Relaxed structures from a DFT study of Si on Ga's site at the perfect basal screw dislocation in GaN (P63mc)

They can include metastable forms and reference structures, such as a clean host or a free molecule. Learned potentials proposed many of the starting structures, and made any amorphous part.

The defect in the dipole's cell (Ga287N288Si, charge +1), relaxed in r2SCAN:
576
Lattice="16.6421 -15.5336 1.5917 16.5744 15.5336 -1.592 0 0 12.7345" pbc="T T T"
N 23.278 7.417 -0.698
Ga 10.368 8.081 -0.626
N 12.209 7.451 -0.475
Ga 21.436 8.087 -0.52
N 21.441 10.037 -0.496
Ga 12.215 10.666 -0.487
N 21.431 4.879 -0.414
Ga 12.221 5.499 -0.417
N 17.741 7.458 -0.41
Ga 15.899 8.091 -0.4
N 15.903 10.041 -0.402
Ga 17.741 10.681 -0.397
Ga 21.436 2.937 -0.3
N 15.908 4.864 -0.316
Ga 17.74 5.51 -0.327
N 17.736 12.631 -0.321
Ga 15.898 13.265 -0.296
N 12.207 2.262 -0.184
N 17.728 2.274 -0.142
Ga 15.893 2.915 -0.148
N 15.932 -0.318 0.136
Ga 17.756 0.328 0.11
N 21.473 -0.297 0.196
Ga 12.241 0.318 0.18
N 3.858 2.276 0.212
Ga 29.735 2.913 0.205
N 17.77 -2.901 0.325
Ga 15.929 -2.268 0.3
Ga 23.288 0.309 0.299
N 12.245 -2.92 0.392
Ga 21.468 -2.27 0.419
N 10.431 -0.324 0.378
N 26.014 2.236 0.399
Ga 10.413 -2.267 0.534
N 23.303 -2.893 0.63
Ga 7.61 2.905 0.565
N 7.613 4.855 0.614
N 10.402 -5.505 0.654
Ga 23.309 -4.855 0.658
Ga 26.054 5.504 0.651
N 27.015 -5.498 0.94
Ga 6.702 -4.845 0.939
Ga 24.202 8.083 0.881
N 6.692 -2.894 0.965
Ga 24.243 2.91 0.97
N 24.222 4.852 0.976
Ga 9.445 5.489 0.966
N 9.432 7.444 0.952
Ga 27.029 -2.276 1.061
N 20.506 7.459 1.087
Ga 13.137 8.084 1.125
N 13.141 10.034 1.111
Ga 20.507 10.679 1.112
N 28.859 -2.919 1.205
Ga 4.855 -2.269 1.176
N 27.044 -0.33 1.212
N 9.394 2.249 1.244
N 13.15 4.859 1.198
Ga 20.501 5.514 1.184
N 14.979 7.452 1.192
Ga 18.664 8.096 1.175
N 18.667 10.045 1.186
Ga 14.979 10.673 1.192
Ga 6.644 0.352 1.321
N 20.506 2.28 1.344
N 18.67 4.871 1.269
Ga 14.984 5.502 1.263
N 14.978 12.623 1.281
Ga 18.66 13.268 1.279
N 4.838 -0.319 1.393
Ga 28.855 0.316 1.417
Ga 13.138 2.912 1.398
Ga 18.663 2.923 1.416
N 32.534 -0.318 1.459
Ga 1.148 0.328 1.484
N 14.973 2.27 1.459
N 14.99 -13.263 1.729
N 18.699 -0.312 1.723
Ga 15.001 0.322 1.709
Ga 20.519 0.345 1.738
Ga 18.678 -12.612 1.757
N 13.178 -0.323 1.788
N 28.813 2.26 1.793
Ga 4.793 2.927 1.844
N 18.696 -10.661 1.917
Ga 15.014 -10.031 1.929
N 15.009 -2.909 1.908
Ga 18.694 -2.265 1.907
N 13.175 -10.675 1.997
Ga 20.534 -10.021 2.003
N 15.006 -8.081 1.997
Ga 18.694 -7.439 2.012
N 18.698 -5.487 2.001
Ga 15.008 -4.858 1.996
N 20.535 -2.897 2.008
Ga 13.17 -2.272 1.956
N 24.304 -0.319 2.018
Ga 9.446 0.32 1.961
N 6.589 2.244 2.028
Ga 26.995 2.908 1.98
N 20.533 -8.071 2.097
Ga 13.167 -7.445 2.067
N 13.17 -5.499 2.079
Ga 20.538 -4.855 2.073
N 9.465 -8.087 2.244
N 9.464 -2.909 2.168
Ga 24.255 -2.272 2.233
N 26.994 4.849 2.196
Ga 6.663 5.489 2.196
Ga 24.237 -7.451 2.303
N 24.244 -5.492 2.271
Ga 9.472 -4.857 2.26
N 7.633 -5.499 2.506
Ga 26.084 -4.864 2.52
Ga 7.642 -2.254 2.547
N 23.271 7.442 2.494
N 26.076 -2.909 2.61
N 10.39 4.851 2.598
Ga 23.271 5.493 2.579
Ga 10.368 8.08 2.558
N 23.207 2.236 2.691
N 12.209 7.449 2.709
Ga 21.433 8.094 2.665
N 21.438 10.044 2.688
Ga 12.214 10.664 2.697
N 3.924 -2.903 2.767
Ga 29.784 -2.276 2.825
N 7.689 -0.312 2.759
Ga 26.066 0.312 2.814
Ga 10.38 2.907 2.834
N 21.433 4.877 2.772
Ga 12.222 5.498 2.767
N 17.743 7.457 2.773
Ga 15.901 8.09 2.784
N 15.903 10.04 2.783
Ga 17.742 10.68 2.787
Ga 21.41 2.93 2.913
N 15.91 4.863 2.868
Ga 17.743 5.508 2.856
N 17.737 12.63 2.863
Ga 15.899 13.264 2.889
N 29.785 -0.326 2.993
Ga 3.901 0.34 3.035
N 12.208 2.263 3
N 17.741 2.275 3.033
Ga 15.901 2.914 3.032
N 2.076 -0.316 3.051
Ga 31.611 0.32 3.071
N 17.752 -13.259 3.326
Ga 15.922 -12.619 3.338
N 15.935 -0.317 3.317
Ga 17.761 0.328 3.29
N 21.454 -0.317 3.379
Ga 12.242 0.318 3.364
N 3.857 2.276 3.396
Ga 29.747 2.91 3.394
N 15.935 -10.67 3.507
Ga 17.772 -10.026 3.515
N 17.771 -2.902 3.506
Ga 15.931 -2.268 3.483
Ga 23.257 0.344 3.454
N 21.462 -10.656 3.596
Ga 12.255 -10.032 3.615
N 17.77 -8.075 3.597
Ga 15.93 -7.443 3.589
N 15.933 -5.493 3.59
Ga 17.772 -4.854 3.584
N 12.247 -2.918 3.575
Ga 21.463 -2.273 3.602
N 10.431 -0.324 3.562
N 26.003 2.238 3.561
N 12.239 -8.085 3.667
Ga 21.465 -7.443 3.704
N 21.469 -5.488 3.681
Ga 12.244 -4.863 3.677
Ga 10.414 -2.268 3.718
Ga 7.61 2.904 3.748
Ga 10.401 -7.445 3.821
N 10.404 -5.498 3.841
Ga 23.309 -4.854 3.841
N 23.3 -2.894 3.813
N 7.613 4.855 3.798
Ga 26.053 5.494 3.824
N 23.302 -8.089 3.874
N 27.015 -5.5 4.125
Ga 6.702 -4.847 4.121
N 6.692 -2.894 4.149
Ga 9.445 5.49 4.15
N 9.432 7.444 4.136
Ga 24.203 8.09 4.066
Ga 27.027 -2.278 4.243
Ga 24.223 2.904 4.168
N 24.219 4.848 4.158
N 20.504 7.46 4.271
Ga 13.138 8.084 4.308
N 13.141 10.034 4.295
Ga 20.506 10.681 4.296
N 28.857 -2.921 4.389
Ga 4.856 -2.27 4.359
N 27.041 -0.33 4.396
N 9.394 2.248 4.428
N 13.151 4.859 4.382
Ga 14.985 5.501 4.447
Ga 20.501 5.515 4.365
N 14.979 7.452 4.376
Ga 18.663 8.096 4.359
N 18.667 10.045 4.37
Ga 14.979 10.673 4.376
Ga 6.645 0.352 4.504
N 18.669 4.871 4.454
N 14.976 12.623 4.465
Ga 18.661 13.268 4.463
N 4.838 -0.319 4.577
N 32.534 -0.319 4.646
Ga 28.853 0.312 4.6
N 14.979 2.27 4.641
N 20.481 2.274 4.551
Ga 13.141 2.911 4.581
Ga 18.652 2.922 4.607
Ga 1.148 0.328 4.669
N 15 -13.265 4.918
Ga 18.676 -12.612 4.942
N 18.69 -0.316 4.908
Ga 15.004 0.322 4.892
Ga 20.51 0.338 4.92
N 13.18 -0.322 4.971
N 28.807 2.257 4.977
Ga 4.793 2.927 5.028
N 18.695 -10.661 5.101
Ga 15.016 -10.032 5.113
N 15.01 -2.909 5.091
Ga 13.172 -2.271 5.14
Ga 18.692 -2.268 5.09
Ga 9.446 0.32 5.145
Ga 26.988 2.904 5.149
N 13.178 -10.677 5.183
Ga 20.533 -10.021 5.187
N 15.007 -8.082 5.182
Ga 18.693 -7.439 5.196
N 18.697 -5.488 5.185
Ga 15.009 -4.859 5.18
N 20.531 -2.902 5.193
N 24.298 -0.315 5.2
N 6.589 2.244 5.212
N 20.533 -8.071 5.281
Ga 13.169 -7.447 5.251
N 13.171 -5.5 5.263
Ga 20.537 -4.857 5.256
N 9.465 -8.092 5.425
Ga 9.473 -4.853 5.445
N 9.464 -2.906 5.352
Ga 24.25 -2.265 5.412
N 26.992 4.845 5.377
Ga 6.663 5.49 5.379
Ga 24.236 -7.45 5.487
N 24.243 -5.492 5.455
N 7.635 -5.493 5.692
Ga 26.082 -4.863 5.702
Ga 7.641 -2.255 5.731
N 23.271 7.443 5.679
Ga 10.367 8.082 5.742
N 26.072 -2.908 5.792
N 10.39 4.852 5.782
Ga 23.268 5.495 5.755
Ga 21.432 8.095 5.848
N 7.688 -0.312 5.943
N 23.195 2.236 5.927
Ga 12.222 5.499 5.95
N 12.209 7.451 5.893
N 21.438 10.044 5.872
Ga 12.213 10.665 5.881
N 3.924 -2.902 5.951
Ga 29.782 -2.276 6.008
Ga 26.054 0.305 5.988
Ga 10.38 2.907 6.017
N 21.432 4.876 5.956
Ga 17.743 5.508 6.04
N 17.743 7.457 5.958
Ga 15.901 8.09 5.968
N 15.903 10.04 5.967
Ga 17.742 10.68 5.971
N 17.737 12.63 6.047
Ga 21.401 2.929 6.107
N 15.91 4.863 6.053
Ga 15.899 13.265 6.072
N 2.077 -0.316 6.235
N 29.779 -0.325 6.18
Ga 3.902 0.34 6.218
N 12.209 2.262 6.182
N 17.738 2.274 6.226
Ga 15.899 2.914 6.219
Ga 31.607 0.319 6.256
N 17.752 -13.259 6.513
Ga 15.922 -12.62 6.527
N 15.933 -0.318 6.502
Ga 12.243 0.318 6.548
Ga 17.759 0.326 6.475
N 21.446 -0.321 6.564
Ga 23.246 0.344 6.63
N 3.858 2.275 6.58
Ga 29.732 2.907 6.582
N 15.934 -10.671 6.693
Ga 17.772 -10.026 6.7
N 17.77 -2.903 6.691
Ga 15.93 -2.268 6.667
N 10.432 -0.324 6.746
N 21.462 -10.655 6.78
Ga 12.254 -10.036 6.797
N 17.769 -8.076 6.781
Ga 15.93 -7.443 6.774
N 15.933 -5.494 6.774
Ga 17.771 -4.855 6.768
N 12.247 -2.919 6.759
Ga 21.46 -2.275 6.784
N 25.997 2.239 6.753
N 12.238 -8.088 6.85
Ga 21.465 -7.442 6.888
N 21.47 -5.486 6.866
Ga 12.244 -4.864 6.86
Ga 10.414 -2.267 6.902
Ga 7.61 2.905 6.932
Ga 10.401 -7.448 7.001
N 10.404 -5.5 7.025
Ga 23.309 -4.85 7.024
N 23.3 -2.889 6.996
N 7.613 4.855 6.981
Ga 26.056 5.495 7.002
N 23.302 -8.088 7.058
N 27.013 -5.496 7.309
Ga 6.702 -4.847 7.306
N 6.692 -2.894 7.334
Ga 24.233 2.924 7.35
N 24.221 4.857 7.343
Ga 9.445 5.49 7.333
N 9.432 7.445 7.319
Ga 24.203 8.083 7.251
Ga 27.022 -2.28 7.423
Ga 4.856 -2.27 7.544
Ga 20.5 5.516 7.547
N 20.505 7.46 7.456
Ga 13.137 8.086 7.492
Ga 18.663 8.097 7.543
N 13.14 10.036 7.479
Ga 20.507 10.68 7.481
N 28.853 -2.919 7.573
N 27.026 -0.327 7.578
N 9.395 2.249 7.611
N 13.15 4.859 7.566
N 18.671 4.869 7.639
Ga 14.984 5.502 7.63
N 14.978 7.453 7.559
N 18.667 10.045 7.554
Ga 14.979 10.674 7.56
N 14.975 12.624 7.648
Ga 18.661 13.268 7.647
Ga 6.645 0.352 7.688
N 4.839 -0.319 7.761
N 32.535 -0.319 7.829
Ga 28.842 0.31 7.786
N 14.974 2.27 7.825
N 20.494 2.272 7.753
Ga 13.138 2.912 7.764
Ga 18.654 2.919 7.797
Ga 1.149 0.328 7.852
N 14.989 -13.265 8.106
Ga 18.678 -12.612 8.126
N 18.691 -0.315 8.095
Ga 15.002 0.321 8.076
Ga 20.512 0.333 8.108
N 13.179 -0.324 8.155
N 28.778 2.256 8.176
Ga 4.794 2.927 8.211
N 18.696 -10.661 8.285
Ga 15.013 -10.033 8.297
N 15.009 -2.91 8.275
Ga 13.171 -2.272 8.324
Ga 18.691 -2.268 8.275
Ga 9.447 0.321 8.328
Ga 26.961 2.907 8.34
N 13.173 -10.681 8.369
Ga 20.534 -10.02 8.37
N 15.005 -8.084 8.366
Ga 13.166 -7.448 8.435
Ga 18.694 -7.439 8.379
N 13.17 -5.502 8.447
N 18.698 -5.487 8.369
Ga 15.008 -4.859 8.364
Ga 20.537 -4.855 8.441
N 20.532 -2.898 8.38
N 24.269 -0.292 8.402
N 6.59 2.244 8.395
N 20.533 -8.07 8.465
N 9.464 -2.909 8.536
N 9.466 -8.095 8.608
N 24.243 -5.49 8.638
Ga 9.472 -4.857 8.63
Ga 24.24 -2.258 8.598
N 26.986 4.837 8.563
Ga 6.663 5.491 8.563
Ga 24.236 -7.449 8.67
N 7.634 -5.499 8.877
Ga 26.08 -4.857 8.887
Ga 7.642 -2.254 8.915
Ga 23.266 5.479 8.937
N 23.274 7.423 8.87
Ga 10.367 8.083 8.924
N 26.066 -2.897 8.977
N 10.39 4.852 8.965
Ga 21.433 8.091 9.033
N 3.924 -2.902 9.135
N 7.689 -0.312 9.126
N 21.433 4.876 9.142
Ga 12.221 5.5 9.133
N 12.208 7.451 9.076
N 17.742 7.457 9.141
N 15.903 10.041 9.15
N 21.44 10.04 9.055
Ga 12.212 10.67 9.064
Ga 29.782 -2.274 9.191
Ga 26.022 0.283 9.167
N 23.238 2.303 9.221
Ga 10.38 2.908 9.2
N 15.908 4.864 9.236
Ga 17.74 5.509 9.223
Ga 15.9 8.091 9.151
Ga 17.741 10.681 9.154
N 17.736 12.631 9.23
Ga 21.391 2.933 9.311
Ga 15.899 13.266 9.255
N 2.077 -0.316 9.418
N 29.78 -0.323 9.359
Ga 3.902 0.34 9.402
Ga 31.608 0.321 9.437
N 12.207 2.262 9.366
N 17.731 2.274 9.409
Ga 15.894 2.915 9.402
N 17.752 -13.259 9.696
Ga 15.921 -12.619 9.709
N 15.932 -0.318 9.687
Ga 12.242 0.318 9.731
Ga 17.757 0.327 9.66
N 21.453 -0.312 9.755
N 3.859 2.276 9.763
Ga 29.734 2.915 9.764
N 15.934 -10.67 9.876
Ga 17.772 -10.025 9.883
N 12.245 -2.92 9.942
N 17.77 -2.902 9.876
Ga 15.929 -2.269 9.851
N 10.431 -0.324 9.929
Ga 23.256 0.336 9.879
N 21.463 -10.655 9.963
Ga 12.253 -10.037 9.982
N 12.234 -8.09 10.035
N 17.77 -8.075 9.965
Ga 15.93 -7.443 9.956
N 15.933 -5.493 9.957
Ga 12.243 -4.866 10.044
Ga 17.771 -4.854 9.951
Ga 21.461 -2.272 9.97
N 25.833 2.328 10.02
Ga 21.465 -7.442 10.072
N 21.469 -5.485 10.05
Ga 10.414 -2.267 10.085
Ga 7.61 2.905 10.115
N 23.302 -8.087 10.241
Ga 10.397 -7.454 10.188
N 10.402 -5.506 10.21
Ga 23.308 -4.851 10.208
N 23.299 -2.889 10.182
N 7.613 4.855 10.164
Ga 26.056 5.471 10.189
Ga 24.202 8.089 10.434
N 27.014 -5.495 10.489
Ga 6.702 -4.846 10.489
N 6.692 -2.894 10.517
Si 24.196 2.922 10.515
N 24.214 4.71 10.524
Ga 9.445 5.49 10.516
N 9.432 7.445 10.502
Ga 27.023 -2.264 10.606
N 20.503 7.461 10.639
Ga 4.856 -2.269 10.727
N 27.025 -0.297 10.745
N 13.15 4.86 10.749
Ga 20.495 5.52 10.733
N 14.978 7.453 10.742
Ga 13.137 8.086 10.675
Ga 18.661 8.098 10.726
N 13.14 10.037 10.66
N 18.667 10.045 10.737
Ga 14.978 10.675 10.743
Ga 20.508 10.678 10.664
N 28.851 -2.911 10.755
N 9.394 2.249 10.794
N 18.667 4.871 10.821
Ga 14.983 5.503 10.814
N 14.975 12.626 10.83
Ga 18.661 13.267 10.83
N 4.838 -0.319 10.944
Ga 6.645 0.352 10.871
N 20.468 2.272 10.926
Ga 13.137 2.912 10.948
N 32.535 -0.317 11.01
Ga 1.149 0.328 11.035
Ga 28.849 0.323 10.961
N 14.973 2.27 11.009
Ga 18.641 2.923 10.981
N 14.988 -13.264 11.285
Ga 18.678 -12.612 11.309
N 13.178 -0.324 11.338
N 18.69 -0.316 11.28
Ga 15.001 0.321 11.26
Ga 20.506 0.339 11.293
N 28.774 2.269 11.336
Ga 4.794 2.927 11.395
N 18.696 -10.661 11.468
Ga 15.014 -10.03 11.48
N 15.005 -8.081 11.549
Ga 15.008 -4.859 11.547
N 15.009 -2.91 11.459
Ga 13.17 -2.273 11.507
Ga 18.69 -2.268 11.46
Ga 9.446 0.32 11.512
N 13.174 -10.675 11.551
Ga 20.534 -10.021 11.553
N 20.533 -8.07 11.649
Ga 13.167 -7.447 11.617
Ga 18.694 -7.438 11.563
N 13.17 -5.501 11.629
N 18.698 -5.485 11.553
Ga 20.538 -4.853 11.626
N 20.533 -2.893 11.565
N 24.306 -0.321 11.579
N 6.59 2.244 11.579
Ga 26.961 2.929 11.554
N 9.464 -2.907 11.719
Ga 6.663 5.49 11.746
N 9.453 -8.117 11.793
N 24.245 -5.489 11.821
Ga 9.472 -4.854 11.812
Ga 24.255 -2.275 11.783
N 26.987 4.864 11.753
Ga 24.237 -7.449 11.854
N 7.635 -5.497 12.059
Ga 26.085 -4.859 12.069
Ga 7.641 -2.253 12.098
N 23.313 2.343 12.094
N 10.39 4.852 12.149
Ga 23.268 5.47 12.135
N 26.079 -2.901 12.158
N 3.924 -2.904 12.318
N 7.688 -0.311 12.31
Ga 29.782 -2.272 12.374
Ga 26.068 0.318 12.369
Ga 10.379 2.908 12.384
N 29.778 -0.319 12.537
N 2.077 -0.316 12.601
Ga 3.902 0.34 12.585
Ga 31.608 0.322 12.619
N 17.752 -13.259 12.878
Ga 15.923 -12.618 12.889
N 15.935 -10.669 13.058
N 21.463 -10.655 13.147
Ga 17.773 -10.025 13.066
N 17.77 -8.074 13.148
Ga 15.93 -7.442 13.14
N 15.933 -5.492 13.141
Ga 17.771 -4.854 13.136
Ga 12.254 -10.028 13.167
N 12.236 -8.083 13.217
N 21.47 -5.487 13.233
Ga 12.243 -4.866 13.226
Ga 21.465 -7.443 13.255
N 23.303 -8.087 13.424
Ga 10.396 -7.454 13.368
